Relaxed point defects in Sc2OsSi2 (Pbam)

Each is one defect in a periodic cell, named by the atoms that it adds and removes. Nearby atoms may have rearranged, and its site needn't be the most stable one. Unless it was free, the lattice is the bulk crystal's, which may come from another functional.

One Sc vacancy (Os12Sc23Si24), relaxed in r2SCAN:
59
Lattice="6.5059 6.2351 4.0818 -6.5059 6.2351 -4.0818 6.5059 0 16.3274" pbc="T T T"
Sc -4.136 7.62 -2.043
Si -0.846 3.928 -0.002
Si -4.133 5.444 0.011
Si -2.357 7.035 0.017
Si -0.884 10.167 0.003
Os -0.021 6.249 0.112
Sc -2.198 5.02 2.03
Sc -1.002 8.173 2.04
Sc 0.93 10.713 2.045
Sc 2.208 7.433 2.052
Si 2.256 5.348 4.001
Os -0.02 6.259 3.978
Si 0.902 2.357 4.087
Os 3.27 3.102 4.14
Si -0.852 3.942 4.071
Si -2.363 7.048 4.071
Si 4.113 6.992 4.071
Si 0.897 8.573 4.067
Os 3.268 9.35 4.072
Sc 2.266 1.283 6.124
Sc 4.178 4.969 6.107
Sc 2.305 7.497 6.104
Sc -0.91 7.97 6.129
Sc 5.596 8.064 6.092
Sc 0.99 10.568 6.114
Sc 0.895 4.486 6.155
Os 3.255 3.123 8.149
Si 4.167 7.039 8.145
Os 3.274 9.356 8.12
Si 5.613 3.94 8.161
Si 2.365 5.443 8.177
Os 6.519 6.25 8.232
Si 0.904 8.553 8.165
Os -0.007 6.23 8.256
Sc 0.967 4.357 10.214
Sc 4.197 4.917 10.21
Sc 2.313 7.526 10.184
Sc 5.538 8.127 10.194
Sc 4.163 11.163 10.207
Si 5.607 3.902 12.233
Si 2.364 5.442 12.24
Si 8.882 5.438 12.218
Os -0.003 6.242 12.169
Os 6.519 6.227 12.155
Si 4.171 7.017 12.234
Si 7.405 8.557 12.247
Os 3.267 9.323 12.204
Os 3.249 3.102 12.291
Si 5.606 10.147 12.262
Sc 7.413 4.482 14.249
Sc 5.507 1.876 14.289
Sc 4.199 4.962 14.296
Sc 8.833 7.522 14.301
Sc 5.632 7.966 14.308
Si 7.413 2.338 16.295
Si 8.761 5.337 16.419
Si 10.612 6.979 16.354
Si 7.406 8.562 16.354
Sc 10.623 4.824 18.378

One Os vacancy (Os11Sc24Si24), relaxed in r2SCAN:
59
Lattice="6.5059 6.2351 4.0818 -6.5059 6.2351 -4.0818 6.5059 0 16.3274" pbc="T T T"
Sc -4.169 7.552 -2.051
Si -0.907 3.912 -0.006
Si -4.171 5.456 -0.008
Os 0 6.235 0
Si -2.368 7.03 -0.007
Si -0.897 10.134 0.005
Sc 0.933 4.398 2.024
Sc -2.318 4.947 2.023
Sc 2.287 7.495 2.039
Sc -0.957 8.07 2.023
Sc 0.967 10.61 2.031
Os 3.217 9.379 4.047
Si 0.88 2.308 4.07
Os 3.235 3.11 4.065
Si -0.909 3.907 4.067
Si 2.312 5.451 4.078
Os -0.035 6.233 4.057
Si -2.365 7.04 4.081
Si 4.075 7.05 4.072
Si 0.871 8.559 4.071
Sc 2.306 1.306 6.121
Sc 0.932 4.406 6.115
Sc 4.158 4.926 6.111
Sc 2.295 7.516 6.104
Sc -0.953 8.069 6.122
Sc 5.541 8.079 6.1
Os 6.499 6.238 8.092
Os 3.252 3.128 8.169
Si 5.6 3.931 8.159
Si 2.352 5.44 8.167
Os 0.006 6.232 8.236
Si 4.154 7.03 8.16
Si 0.906 8.539 8.168
Os 3.254 9.342 8.158
Sc 0.965 4.391 10.227
Sc 7.459 4.402 10.205
Sc 4.211 4.954 10.224
Sc 2.348 7.544 10.217
Sc 5.573 8.064 10.213
Sc 4.2 11.164 10.206
Si 8.871 5.43 12.247
Si 4.194 7.019 12.249
Os 3.289 3.091 12.28
Si 5.635 3.911 12.257
Si 2.431 5.42 12.256
Os 6.541 6.237 12.27
Si 7.415 8.563 12.26
Os 3.27 9.36 12.262
Si 5.626 10.162 12.258
Sc 5.539 1.86 14.297
Sc 7.463 4.401 14.305
Sc 4.219 4.975 14.289
Sc 8.824 7.523 14.305
Sc 5.573 8.073 14.304
Si 7.403 2.336 16.322
Si 8.874 5.44 16.334
Si 10.677 7.014 16.336
Si 7.413 8.558 16.333
Sc 10.675 4.918 18.378

One Si vacancy (Os12Sc24Si23), relaxed in r2SCAN:
59
Lattice="6.5059 6.2351 4.0818 -6.5059 6.2351 -4.0818 6.5059 0 16.3274" pbc="T T T"
Sc -4.211 7.524 -2.062
Si -0.931 3.907 -0.007
Si -4.17 5.434 -0.002
Os -0.09 6.262 -0.036
Si -2.396 7.031 -0.014
Si -0.903 10.161 -0.02
Sc 0.945 4.471 1.895
Sc -2.328 4.937 2.041
Sc 2.316 7.557 2.029
Sc -0.962 8.068 2.024
Sc 0.92 10.652 2.031
Os 3.248 3.122 4.028
Si 2.342 5.431 4.025
Si 0.902 2.333 4.065
Si -0.876 3.929 4.063
Os -0.001 6.239 4.053
Si -2.344 7.03 4.08
Si 4.145 7.026 4.083
Si 0.88 8.551 4.094
Os 3.233 9.345 4.054
Sc 2.318 1.303 6.122
Sc 0.959 4.418 6.122
Sc 4.185 4.929 6.108
Sc 2.315 7.536 6.13
Sc 5.552 8.075 6.12
Sc -0.954 8.041 6.182
Os 3.265 3.108 8.19
Si 5.606 3.917 8.171
Si 2.381 5.429 8.167
Os 0.048 6.239 8.181
Os 6.504 6.24 8.15
Si 4.161 7.029 8.172
Si 0.919 8.57 8.185
Os 3.268 9.355 8.215
Sc 0.951 4.413 10.204
Sc 7.437 4.433 10.224
Sc 4.207 4.939 10.235
Sc 2.316 7.511 10.215
Sc 5.595 8.047 10.204
Sc 4.23 11.181 10.226
Si 2.353 5.443 12.249
Si 4.157 7.033 12.246
Os 3.269 9.333 12.229
Si 5.627 10.152 12.239
Os 3.259 3.115 12.26
Si 5.635 3.916 12.286
Si 8.864 5.434 12.3
Os 6.515 6.238 12.317
Si 7.419 8.554 12.252
Sc 5.537 1.813 14.246
Sc 4.188 4.955 14.286
Sc 8.84 7.555 14.306
Sc 5.55 8.086 14.29
Sc 7.484 4.44 14.419
Os 6.499 0.002 16.313
Si 7.387 2.333 16.312
Si 10.623 6.923 16.332
Si 7.396 8.545 16.325
Sc 10.701 4.936 18.323
